Relaxed point defects in AgLaI4O12 (Cc)

Each is one defect in a periodic cell, named by the atoms that it adds and removes. Nearby atoms may have rearranged, and its site needn't be the most stable one. Unless it was free, the lattice is the bulk crystal's, which may come from another functional.

One O vacancy (Ag8I32La8O95, charge -2), loosely relaxed in r2SCAN+rVV10:
143
Lattice="0 11.1812 0 -0.1232 0 12.9164 15.8253 2.7953 0.0306" pbc="T T T"
Ag 15.767 4.119 0.157
I 6.163 4.202 0.275
I 6.086 9.8 0.353
O 10.793 5.836 0.527
O 10.751 11.51 0.553
O 1.637 2.976 0.94
O 8.106 5.644 0.88
O 15.265 7.78 0.898
O 1.612 8.596 0.943
O 8.08 11.234 0.931
O 15.232 13.017 1.024
O 1.897 5.538 1.397
O 1.811 11.236 1.423
O 5.306 5.253 1.482
La 13.047 6.679 1.507
La 3.618 1.693 1.567
La 3.55 7.107 1.557
O 5.251 10.853 1.579
La 12.921 12.259 1.556
O 11.325 8.676 1.726
O 11.421 3.099 1.809
I 0.663 4.139 2.02
O 15.069 5.603 1.998
I 0.853 9.84 2.058
O 8.629 2.516 2.308
O 8.552 8.113 2.303
O 5.907 2.448 2.441
O 5.832 8.047 2.47
O 14.852 10.637 2.554
I 10.471 4.187 2.903
I 10.412 9.72 2.884
O 3.252 3.466 3.221
O 3.086 9.02 3.237
I 7.341 1.682 3.273
O 11.806 5.38 3.267
I 7.276 7.293 3.295
O 11.773 10.894 3.272
O 3.837 6.137 3.737
O 3.703 11.69 3.682
O 13.421 7.582 3.773
O 13.401 12.966 3.859
I 15.309 3.812 4.188
I 4.253 10.046 4.206
O 0.818 2.43 4.26
I 4.346 4.469 4.253
O 0.257 5.929 4.253
I 14.951 10.141 4.316
O 10.568 3.212 4.436
O 10.521 8.726 4.401
O 7.336 2.693 4.769
O 9.089 5.607 4.792
O 7.297 8.319 4.782
O 0.421 8.512 4.779
O 9.09 11.158 4.797
Ag 2.345 7.079 5.319
I 12.431 7.256 5.254
O 5.995 11.363 5.337
I 12.32 12.828 5.323
O 6.057 5.758 5.44
Ag 2.5 1.517 5.519
O 3.252 4.577 5.697
O 3.23 10.174 5.704
Ag 0.304 4.147 5.874
O 12.859 8.831 6.01
O 12.859 3.185 6.052
Ag 0.471 10.436 6.069
O 13.605 6.23 6.2
I 9.217 4.616 6.295
I 9.177 10.143 6.285
O 13.424 11.734 6.269
O 4.648 2.35 6.354
O 4.669 7.947 6.372
I 6.115 1.304 6.76
I 6.122 6.921 6.829
O 10.762 5.323 6.953
O 10.688 10.854 7.01
O 1.61 8.222 7.346
O 8.014 11.062 7.349
O 8.117 5.554 7.406
O 1.489 2.616 7.491
O 15.18 9.399 7.455
O 1.77 5.557 7.7
O 15.186 3.668 7.783
O 1.813 11.16 7.934
La 3.585 3.932 8.014
La 12.931 4.556 7.967
La 3.638 9.527 8.017
La 12.885 10.103 8.015
O 5.282 11.45 8
O 5.277 5.883 8.07
O 11.223 2.521 8.155
O 11.313 8.08 8.21
I 0.843 6.943 8.415
I 0.852 1.344 8.672
O 8.47 2.981 8.72
O 8.531 8.637 8.796
O 5.778 3.121 8.96
O 14.653 6.144 9.022
O 5.821 8.691 8.974
O 14.738 11.756 8.998
I 10.373 7.028 9.347
I 10.345 12.625 9.314
O 3.103 7.713 9.639
O 3.108 2.104 9.684
I 7.254 3.851 9.749
O 11.716 5.837 9.734
O 11.727 11.486 9.718
I 7.262 9.457 9.799
O 3.592 5.048 10.122
O 13.209 3.572 10.183
O 3.702 10.636 10.153
O 0.213 5.383 10.311
O 13.272 9.32 10.274
I 4.219 6.671 10.649
O 0.216 10.934 10.551
I 4.225 1.095 10.737
I 14.894 6.817 10.698
I 14.894 12.329 10.717
O 10.427 2.432 10.838
O 10.487 8.027 10.858
O 7.28 2.818 11.228
O 0.353 2.87 11.223
O 9.044 5.611 11.231
O 0.367 8.372 11.209
O 7.27 8.425 11.276
O 9.019 11.14 11.276
I 12.223 3.932 11.663
O 5.93 5.307 11.744
I 12.225 9.563 11.738
Ag 2.278 9.71 11.846
O 5.911 10.944 11.849
Ag 2.148 4.357 11.995
O 3.156 6.578 12.109
O 3.136 0.931 12.169
O 13.394 5.103 12.442
O 12.807 2.461 12.524
O 12.768 8.035 12.488
O 13.354 10.693 12.63
O 4.616 3.128 12.757
I 9.153 6.574 12.76
Ag 0.132 6.761 12.757
O 4.52 8.771 12.807
I 9.082 12.164 12.762

One O vacancy (Ag8I32La8O95, charge -1, atomic moments summing to 0.8 μB), loosely relaxed in r2SCAN+rVV10:
143
Lattice="0 11.1812 0 -0.1232 0 12.9164 15.8253 2.7953 0.0306" pbc="T T T"
Ag 15.764 4.127 0.19
I 6.166 4.216 0.258
I 6.103 9.8 0.312
O 10.785 5.874 0.558
O 10.752 11.517 0.568
O 8.097 5.667 0.877
O 1.626 8.602 0.926
O 8.068 11.262 0.901
O 1.628 2.994 0.979
O 15.259 7.647 1.007
O 15.24 13.045 1.056
O 1.849 5.585 1.439
O 1.811 11.262 1.408
La 3.67 1.681 1.539
O 5.297 5.249 1.474
La 3.614 7.14 1.549
O 5.249 10.833 1.543
La 13.011 6.674 1.551
La 12.923 12.257 1.555
O 11.37 8.696 1.695
O 11.438 3.121 1.77
I 0.887 9.844 2.043
I 0.76 4.181 2.095
O 15.071 5.487 2.219
O 8.644 2.526 2.293
O 8.564 8.148 2.273
O 5.921 2.437 2.43
O 5.852 8.034 2.467
O 14.889 10.654 2.545
I 10.48 4.173 2.896
I 10.443 9.721 2.869
O 3.222 3.46 3.192
O 3.102 9.013 3.227
I 7.363 1.682 3.262
O 11.818 5.357 3.286
I 7.316 7.299 3.28
O 11.806 10.884 3.28
O 3.797 6.121 3.711
O 3.696 11.682 3.652
O 13.435 7.566 3.801
O 13.401 12.995 3.853
I 15.208 4.07 4.062
I 4.311 4.459 4.245
I 4.273 10.051 4.188
O 0.308 6.027 4.287
I 14.948 10.193 4.317
O 10.592 3.16 4.404
O 10.549 8.689 4.357
O 0.775 2.514 4.482
O 7.352 2.693 4.758
O 9.122 5.578 4.785
O 7.328 8.322 4.767
O 0.35 8.639 4.801
O 9.125 11.144 4.791
Ag 2.354 7.11 5.33
I 12.424 7.283 5.278
O 5.991 11.362 5.3
I 12.322 12.857 5.319
O 6.042 5.774 5.38
Ag 2.335 1.249 5.558
O 3.218 4.577 5.684
O 3.245 10.197 5.683
O 12.889 3.22 6.025
O 12.857 8.873 5.996
Ag 0.178 4.255 6.095
Ag -0.001 10.4 6.149
O 13.598 6.271 6.247
O 4.635 2.349 6.32
I 9.222 4.604 6.301
O 4.665 7.965 6.327
I 9.197 10.143 6.29
O 13.454 11.783 6.274
I 6.09 1.3 6.731
I 6.11 6.921 6.782
O 10.754 5.321 6.984
O 10.695 10.875 7.028
O 1.583 8.189 7.349
O 8.007 11.04 7.334
O 8.091 5.538 7.379
O 1.485 2.627 7.49
O 15.172 9.336 7.479
O 15.201 3.642 7.701
O 1.758 5.527 7.738
O 1.828 11.184 7.86
La 3.599 3.923 7.989
La 12.917 4.557 7.978
O 5.25 5.886 8.012
La 3.624 9.509 7.997
La 12.88 10.115 8.025
O 5.253 11.442 7.965
O 11.267 2.532 8.148
O 11.328 8.094 8.203
I 0.832 6.919 8.438
I 0.859 1.335 8.635
O 8.497 2.998 8.71
O 8.535 8.612 8.774
O 5.797 3.117 8.935
O 5.819 8.687 8.95
O 14.752 6.086 8.977
O 14.765 11.718 8.969
I 10.378 12.649 9.315
I 10.397 7.043 9.352
O 3.081 2.101 9.668
I 7.267 3.858 9.728
O 11.763 5.879 9.748
O 3.079 7.713 9.662
O 11.761 11.52 9.731
I 7.268 9.451 9.765
O 3.601 5.042 10.11
O 3.671 10.631 10.127
O 13.25 3.639 10.221
O 13.278 9.338 10.292
O 0.189 5.341 10.388
O 0.24 10.87 10.517
I 4.208 1.087 10.708
I 4.202 6.663 10.661
I 14.884 6.746 10.675
I 14.892 12.294 10.694
O 10.46 2.482 10.822
O 10.507 8.059 10.854
O 7.291 2.835 11.216
O 9.074 5.623 11.239
O 0.326 8.319 11.234
O 0.336 2.822 11.261
O 7.277 8.435 11.255
O 9.049 11.18 11.261
I 12.243 3.924 11.705
O 5.933 5.33 11.738
I 12.254 9.528 11.778
Ag 2.27 9.667 11.794
O 5.901 10.939 11.809
Ag 2.154 4.293 11.962
O 3.141 6.538 12.125
O 3.135 0.934 12.153
O 12.824 2.417 12.497
O 12.844 7.991 12.482
O 13.405 5.061 12.556
O 4.62 3.139 12.735
O 13.39 10.646 12.681
I 9.147 6.595 12.761
Ag 0.05 6.713 12.816
O 4.549 8.742 12.778
I 9.096 12.187 12.757

One O vacancy (Ag8I32La8O95, charge +1, atomic moments summing to 0.9 μB), loosely relaxed in r2SCAN+rVV10:
143
Lattice="0 11.1812 0 -0.1232 0 12.9164 15.8253 2.7953 0.0306" pbc="T T T"
Ag 15.771 4.138 0.2
I 6.146 4.256 0.284
I 6.137 9.875 0.312
O 10.753 5.926 0.571
O 10.755 11.499 0.561
O 1.631 3.094 0.944
O 8.063 5.706 0.883
O 1.666 8.705 0.877
O 8.066 11.321 0.891
O 15.229 13.073 1.107
O 15.247 7.52 1.185
La 3.691 1.685 1.524
O 5.269 5.277 1.516
O 1.794 5.756 1.453
La 12.914 6.692 1.546
La 3.719 7.272 1.524
La 12.917 12.229 1.522
O 5.255 10.878 1.558
O 1.719 11.389 1.557
O 11.411 3.098 1.699
O 11.43 8.727 1.718
I 0.925 4.319 2.118
I 0.89 9.854 2.06
O 8.596 2.596 2.283
O 8.615 8.166 2.278
O 14.847 4.978 2.386
O 5.882 2.468 2.46
O 5.899 8.067 2.462
O 14.907 10.604 2.467
I 10.476 4.133 2.865
I 10.473 9.729 2.895
O 3.147 3.516 3.185
O 3.101 9.115 3.166
I 7.348 1.719 3.263
O 11.848 5.285 3.271
I 7.36 7.313 3.272
O 11.834 10.896 3.313
O 3.721 6.174 3.687
O 3.662 11.776 3.711
O 13.433 7.439 3.816
O 13.408 13.027 3.798
I 14.905 4.288 4.109
I 4.309 4.531 4.198
O 0.301 5.913 4.166
I 4.254 10.118 4.198
I 14.955 10.098 4.228
O 10.612 3.094 4.353
O 10.597 8.669 4.364
O 0.456 2.51 4.799
O 7.339 2.705 4.774
O 9.149 5.541 4.753
O 7.363 8.311 4.774
O 0.35 8.523 4.772
O 9.148 11.115 4.769
O 6.011 5.779 5.325
Ag 2.347 7.137 5.349
I 12.39 7.26 5.291
O 5.986 11.355 5.301
I 12.358 12.849 5.282
Ag 2.487 1.598 5.457
O 3.266 4.585 5.674
O 3.214 10.175 5.675
O 12.992 3.2 5.988
O 12.915 8.832 5.975
O 13.492 11.736 6.197
O 4.624 2.312 6.338
I 9.209 4.572 6.275
O 13.566 6.225 6.261
O 4.646 7.949 6.319
I 9.204 10.142 6.288
Ag -0.019 4.263 6.383
Ag 15.759 12.738 6.593
I 6.106 1.284 6.742
I 6.103 6.913 6.749
O 10.753 5.256 6.97
O 10.712 10.867 7.015
O 8.074 5.525 7.328
O 8.024 11.072 7.315
O 1.544 2.592 7.378
O 1.552 8.142 7.383
O 15.189 9.226 7.542
O 15.208 3.636 7.608
O 1.775 5.48 7.804
O 1.818 11.139 7.821
La 3.66 3.93 7.999
La 12.893 4.517 7.999
O 5.262 5.868 7.982
La 3.64 9.505 7.994
La 12.869 10.091 8.001
O 5.276 11.416 7.97
O 11.358 2.483 8.141
O 11.321 8.083 8.15
I 0.87 1.32 8.545
I 0.843 6.867 8.504
O 8.559 3.036 8.732
O 8.547 8.639 8.767
O 5.843 3.102 8.919
O 14.818 6.111 8.894
O 5.828 8.674 8.932
O 14.788 11.692 8.894
I 10.401 7.046 9.325
I 10.417 12.643 9.316
O 3.068 2.122 9.668
I 7.295 3.873 9.727
O 11.777 5.897 9.724
O 3.07 7.713 9.679
I 7.264 9.474 9.739
O 11.781 11.49 9.741
O 3.633 5.052 10.129
O 3.674 10.646 10.123
O 13.316 3.747 10.273
O 13.293 9.305 10.257
O 0.252 10.851 10.43
O 0.19 5.282 10.489
I 14.863 6.684 10.633
I 14.885 12.295 10.623
I 4.197 1.103 10.711
I 4.212 6.681 10.688
O 10.541 2.507 10.8
O 10.537 8.072 10.822
O 0.281 2.73 11.238
O 7.303 2.878 11.232
O 9.063 5.643 11.243
O 0.28 8.31 11.216
O 9.056 11.241 11.242
O 7.278 8.495 11.255
I 12.276 9.51 11.746
Ag 2.267 9.602 11.684
I 12.275 3.925 11.752
Ag 2.209 4.124 11.791
O 5.918 5.391 11.783
O 5.906 11.028 11.827
O 3.114 0.955 12.154
O 3.151 6.562 12.152
O 12.879 2.392 12.467
O 12.899 7.988 12.473
O 13.427 10.632 12.636
O 4.585 3.196 12.75
O 13.414 5.041 12.673
I 9.111 6.628 12.754
O 4.583 8.814 12.765
I 9.12 12.224 12.752
Ag -0.123 6.742 12.874

F in place of one O atom (Ag8FI32La8O95, charge +1), loosely relaxed in r2SCAN+rVV10:
144
Lattice="0 11.1812 0 -0.1232 0 12.9164 15.8253 2.7953 0.0306" pbc="T T T"
Ag 0.025 6.825 0.001
Ag 0.012 1.282 0.1
I 6.174 9.828 0.238
I 6.161 4.255 0.278
O 10.786 5.934 0.56
O 10.792 11.504 0.554
O 1.647 3.035 0.908
O 8.099 5.707 0.887
O 1.638 8.628 0.921
O 8.098 11.287 0.857
O 15.266 7.493 1.119
O 15.26 13.106 1.14
O 1.825 5.692 1.394
O 5.292 10.854 1.449
O 1.832 11.28 1.419
La 3.728 1.646 1.51
O 5.287 5.274 1.507
La 12.939 6.704 1.543
La 3.709 7.248 1.53
La 12.944 12.265 1.544
O 11.412 3.108 1.727
O 11.398 8.717 1.727
I 0.929 4.27 2.068
I 0.924 9.861 2.084
O 8.644 2.536 2.327
O 8.629 8.164 2.292
O 5.919 2.472 2.433
O 5.909 8.057 2.449
O 14.839 10.607 2.417
O 14.912 5.072 2.484
I 10.482 4.137 2.898
I 10.467 9.745 2.896
O 3.144 3.427 3.223
O 3.141 9.037 3.235
I 7.346 1.7 3.28
O 11.846 5.305 3.29
I 7.363 7.298 3.262
O 11.836 10.903 3.299
O 3.806 11.686 3.635
O 3.691 6.104 3.657
O 13.348 7.47 3.804
O 13.374 13.054 3.812
O 0.218 5.85 4.038
O 0.257 0.273 4.076
I 4.277 4.48 4.22
I 14.923 4.46 4.211
I 14.901 10.054 4.163
I 4.29 10.05 4.254
O 10.623 3.121 4.4
O 10.594 8.717 4.392
O 0.343 8.407 4.738
O 7.322 2.702 4.781
O 9.126 5.532 4.785
O 7.356 8.294 4.768
O 9.13 11.157 4.792
O 0.353 2.782 4.885
Ag 2.299 1.47 5.188
O 5.99 5.795 5.282
Ag 2.264 7.018 5.335
I 12.318 7.241 5.281
I 12.368 12.851 5.312
O 5.998 11.333 5.357
O 3.222 4.604 5.689
O 3.204 10.254 5.694
O 12.956 8.747 6.032
O 13.012 3.178 6.053
O 13.463 6.103 6.16
O 13.514 11.712 6.185
O 4.6 2.328 6.326
I 9.171 4.538 6.291
O 4.665 8 6.263
I 9.18 10.165 6.297
Ag 15.71 7.33 6.358
Ag -0.019 9.974 6.431
I 6.092 6.919 6.708
I 6.072 1.305 6.758
O 10.677 5.256 7.033
O 10.708 10.854 7.023
O 7.988 5.451 7.329
O 1.576 8.131 7.387
O 8.031 11.096 7.356
F 1.537 2.548 7.455
O 15.193 9.283 7.616
O 15.152 3.581 7.777
O 1.745 5.46 7.85
O 5.197 5.901 7.925
O 1.735 11.078 7.897
La 3.653 3.929 7.991
La 12.835 4.548 8.013
La 3.656 9.486 7.981
La 12.86 10.085 7.986
O 5.238 11.459 8.012
O 11.354 2.483 8.172
O 11.335 8.047 8.173
I 0.876 6.887 8.549
O 8.578 8.627 8.734
I 0.773 1.125 8.78
O 8.571 3.023 8.75
O 5.847 3.122 8.907
O 14.754 6.171 8.913
O 5.855 8.688 8.9
O 14.726 11.763 8.945
I 10.422 12.64 9.347
I 10.394 7.05 9.364
O 3.072 2.084 9.635
I 7.302 3.875 9.729
O 3.088 7.695 9.663
I 7.3 9.467 9.713
O 11.753 5.879 9.779
O 11.8 11.486 9.756
O 3.671 5.039 10.118
O 3.637 10.613 10.118
O 13.298 9.262 10.217
O 13.325 3.73 10.274
O 0.284 10.973 10.336
O 0.214 5.311 10.513
I 14.862 6.729 10.65
I 14.853 12.377 10.641
I 4.224 1.069 10.654
I 4.227 6.673 10.689
O 10.554 2.5 10.831
O 10.552 8.096 10.846
O 0.275 2.724 11.184
O 7.302 2.868 11.226
O 9.079 5.662 11.247
O 0.304 8.475 11.23
O 7.314 8.461 11.211
O 9.099 11.247 11.227
I 12.303 9.567 11.703
O 5.944 10.944 11.719
I 12.287 3.957 11.754
Ag 2.236 4.125 11.799
O 5.942 5.388 11.772
Ag 2.319 9.715 11.875
O 3.171 0.955 12.122
O 3.156 6.535 12.141
O 12.899 2.441 12.499
O 12.93 8.098 12.525
O 13.486 10.751 12.487
O 13.432 5.083 12.644
O 4.613 3.185 12.746
O 4.622 8.747 12.72
I 9.149 12.219 12.748
I 9.138 6.641 12.763

F in place of one O atom (Ag8FI32La8O95, charge -1), loosely relaxed in r2SCAN+rVV10:
144
Lattice="0 11.1812 0 -0.1232 0 12.9164 15.8253 2.7953 0.0306" pbc="T T T"
Ag 0.055 1.197 -0.001
Ag 0.029 6.779 0.016
I 6.15 9.805 0.229
I 6.143 4.274 0.292
O 10.771 5.921 0.532
O 10.813 11.521 0.521
O 8.175 11.008 0.684
O 1.643 3.04 0.927
O 8.098 5.697 0.891
O 1.661 8.646 0.955
O 15.243 7.476 1.169
O 15.28 13.095 1.188
O 1.806 5.7 1.431
O 5.248 10.849 1.414
O 1.842 11.307 1.429
La 3.76 1.686 1.51
O 5.278 5.306 1.52
La 3.707 7.265 1.539
La 12.954 12.252 1.539
O 11.479 3.17 1.601
La 12.914 6.629 1.564
O 11.389 8.701 1.707
O 8.805 2.275 1.953
I 0.924 4.262 2.096
I 0.957 9.884 2.118
O 5.964 2.508 2.34
O 8.647 8.129 2.305
O 14.8 4.982 2.48
O 5.922 8.056 2.481
O 14.835 10.58 2.45
I 10.429 4.044 2.804
I 10.461 9.73 2.881
I 7.47 1.695 3.158
O 3.172 3.475 3.214
O 3.239 9.106 3.221
O 11.726 5.259 3.289
I 7.374 7.296 3.295
O 11.839 10.88 3.283
O 3.728 6.135 3.668
O 3.783 11.778 3.655
O 13.316 7.43 3.807
O 13.371 13.041 3.808
O 0.273 0.261 4.062
O 0.238 5.835 4.062
O 10.564 2.917 4.217
I 14.927 4.437 4.219
I 4.304 4.504 4.232
I 14.924 10.036 4.192
I 4.37 10.156 4.22
O 10.599 8.696 4.371
O 0.365 8.404 4.742
O 0.356 2.824 4.751
O 9.09 5.409 4.827
O 7.394 8.314 4.784
O 9.179 11.148 4.823
Ag 2.317 1.469 5.337
O 5.987 5.857 5.292
Ag 2.304 7.039 5.341
I 12.308 7.222 5.305
O 6.086 11.574 5.309
I 12.316 12.813 5.272
O 3.231 4.639 5.684
O 3.307 10.284 5.679
F 7.302 3.325 5.877
O 12.841 3.19 5.997
O 12.933 8.743 6.035
O 13.48 6.103 6.165
O 13.492 11.735 6.19
O 4.686 8.017 6.313
I 9.222 10.148 6.321
O 4.643 2.42 6.367
Ag -0.046 4.387 6.446
I 9.172 4.523 6.398
Ag -0.045 9.969 6.436
I 6.108 6.929 6.749
I 6.097 1.398 6.83
O 10.743 10.855 7.047
O 10.701 5.372 7.079
O 1.554 2.564 7.365
O 8.044 5.523 7.421
O 1.578 8.144 7.361
O 8.054 11.045 7.379
O 15.166 3.687 7.553
O 15.197 9.274 7.571
O 1.737 11.083 7.815
O 1.758 5.498 7.851
La 3.625 3.94 7.996
La 12.827 4.514 7.999
O 5.214 5.904 7.96
La 3.638 9.519 7.977
La 12.891 10.094 8.009
O 5.182 11.462 7.966
O 11.345 2.504 8.214
O 11.351 8.093 8.205
I 0.833 1.316 8.502
I 0.858 6.917 8.525
O 8.553 8.576 8.738
O 8.55 3.05 8.841
O 14.77 6.163 8.891
O 5.84 8.717 8.934
O 14.813 11.712 8.899
O 5.807 3.124 8.972
I 10.416 7.027 9.339
I 10.43 12.63 9.38
O 3.06 2.11 9.647
O 3.06 7.714 9.672
I 7.314 9.46 9.725
I 7.257 3.911 9.77
O 11.795 5.896 9.779
O 11.823 11.49 9.757
O 3.651 5.061 10.129
O 3.584 10.624 10.119
O 13.317 3.742 10.268
O 13.3 9.285 10.274
O 0.193 5.314 10.484
O 0.192 10.891 10.487
I 4.195 1.069 10.65
I 14.863 6.717 10.632
I 14.863 12.295 10.636
I 4.195 6.696 10.707
O 10.525 8.049 10.848
O 10.584 2.486 10.868
O 9.204 11.227 11.126
O 0.295 2.753 11.196
O 9.046 5.629 11.241
O 0.283 8.344 11.244
O 7.319 8.454 11.226
O 7.252 2.921 11.282
O 5.927 10.914 11.701
I 12.318 3.917 11.775
Ag 2.218 4.132 11.802
O 5.917 5.434 11.801
I 12.28 9.502 11.762
Ag 2.205 9.731 11.827
O 3.163 0.973 12.135
O 3.117 6.539 12.155
O 12.989 2.403 12.479
O 12.891 7.985 12.509
O 13.436 10.627 12.645
O 4.569 3.246 12.741
O 13.462 5.056 12.654
I 9.121 6.625 12.743
O 4.592 8.725 12.704
I 9.135 12.147 12.709

F in place of one O atom (Ag8FI32La8O95, atomic moments summing to 0.8 μB), loosely relaxed in r2SCAN+rVV10:
144
Lattice="0 11.1812 0 -0.1232 0 12.9164 15.8253 2.7953 0.0306" pbc="T T T"
I 6.147 4.263 0.253
I 6.166 9.84 0.269
O 10.753 5.88 0.617
O 10.785 11.5 0.581
O 1.642 3.068 0.866
O 8.053 5.725 0.9
O 1.638 8.67 0.884
O 8.096 11.299 0.881
O 15.241 7.499 1.096
O 15.243 13.111 1.163
O 1.787 5.727 1.385
O 1.805 11.311 1.407
La 3.701 1.68 1.524
O 5.255 5.276 1.472
La 3.688 7.272 1.498
O 5.291 10.868 1.491
La 12.953 6.645 1.566
La 12.959 12.224 1.581
O 11.436 3.101 1.727
O 11.404 8.686 1.714
I 0.912 4.282 2.039
I 0.923 9.873 2.08
O 8.653 2.554 2.278
O 8.629 8.153 2.277
O 5.925 2.475 2.425
O 5.908 8.058 2.435
O 14.913 5.071 2.463
O 14.882 10.637 2.477
I 10.491 4.122 2.897
I 10.478 9.713 2.894
O 3.139 3.501 3.175
O 3.158 9.081 3.17
I 7.369 1.712 3.25
O 11.865 5.272 3.317
I 7.357 7.307 3.26
O 11.854 10.854 3.316
O 3.718 6.162 3.632
O 3.735 11.735 3.646
O 13.373 7.45 3.808
O 13.362 13.026 3.843
O 0.25 0.244 4.027
O 0.264 5.857 4.048
I 14.935 4.442 4.184
I 4.275 4.528 4.193
I 4.298 10.099 4.193
I 14.947 10.054 4.212
O 10.618 3.093 4.391
O 10.594 8.668 4.377
O 7.376 2.726 4.742
O 7.362 8.329 4.747
O 9.159 5.544 4.781
O 0.369 8.415 4.81
O 9.16 11.133 4.788
O 0.362 2.757 4.856
O 6.007 5.827 5.287
I 12.345 7.207 5.285
O 6.015 11.399 5.281
I 12.367 12.835 5.35
Ag 2.217 1.303 5.415
Ag 2.284 7.025 5.384
O 3.234 4.682 5.661
O 3.235 10.222 5.654
O 12.952 8.722 6.038
O 13.041 3.156 6.078
O 13.497 6.081 6.162
O 13.488 11.668 6.21
O 4.676 2.419 6.263
I 9.198 4.558 6.294
O 4.66 8.009 6.286
I 9.189 10.138 6.294
Ag -0.023 4.451 6.406
Ag 15.736 12.751 6.594
I 6.1 1.35 6.706
I 6.094 6.945 6.721
O 10.721 5.25 7.021
O 10.715 10.816 7.033
F 1.696 2.783 7.313
O 8.032 5.493 7.328
O 8.032 11.075 7.334
O 1.535 8.212 7.417
O 15.203 9.262 7.584
O 1.838 11.238 7.738
O 1.796 5.565 7.853
O 5.233 5.913 7.945
O 5.236 11.503 7.931
O 15.132 3.486 7.958
La 3.638 3.935 7.964
La 12.898 4.541 8.041
La 3.628 9.546 7.967
La 12.855 10.013 8.017
O 11.349 2.49 8.152
O 11.323 8.004 8.177
I 0.849 6.937 8.546
O 8.587 3.052 8.74
O 8.549 8.608 8.717
I 0.844 1.101 8.856
O 5.864 3.131 8.897
O 14.652 6.293 8.901
O 5.835 8.716 8.899
O 14.72 11.636 8.86
I 10.415 12.647 9.323
I 10.365 7.01 9.357
O 3.123 2.154 9.708
I 7.306 3.891 9.72
O 3.059 7.749 9.665
I 7.292 9.461 9.713
O 11.784 11.489 9.73
O 11.714 5.847 9.8
O 3.645 5.076 10.099
O 3.72 10.667 10.089
O 0.702 11.052 10.198
O 13.308 3.755 10.318
O 13.263 9.26 10.309
O 0.19 5.321 10.551
I 14.576 12.209 10.606
I 4.269 1.107 10.69
I 4.193 6.71 10.674
I 14.837 6.739 10.655
O 10.546 2.502 10.813
O 10.482 8.084 10.82
O 0.249 2.7 11.12
O 7.314 2.879 11.214
O 7.303 8.451 11.207
O 9.102 11.232 11.248
O 9.07 5.635 11.28
O 0.183 8.54 11.302
Ag 2.238 4.089 11.73
O 5.93 5.387 11.743
I 12.28 3.9 11.806
I 12.236 9.457 11.796
Ag 2.1 9.879 11.789
O 5.969 10.97 11.761
O 3.202 0.934 12.148
O 3.125 6.562 12.126
O 12.872 2.33 12.47
O 12.769 7.879 12.462
O 4.608 3.177 12.72
O 13.443 4.971 12.731
O 4.618 8.774 12.732
I 9.134 6.62 12.79
O 13.406 10.49 12.765
I 9.153 12.214 12.76
Ag -0.047 1.181 12.871
Ag -0.072 6.838 12.886
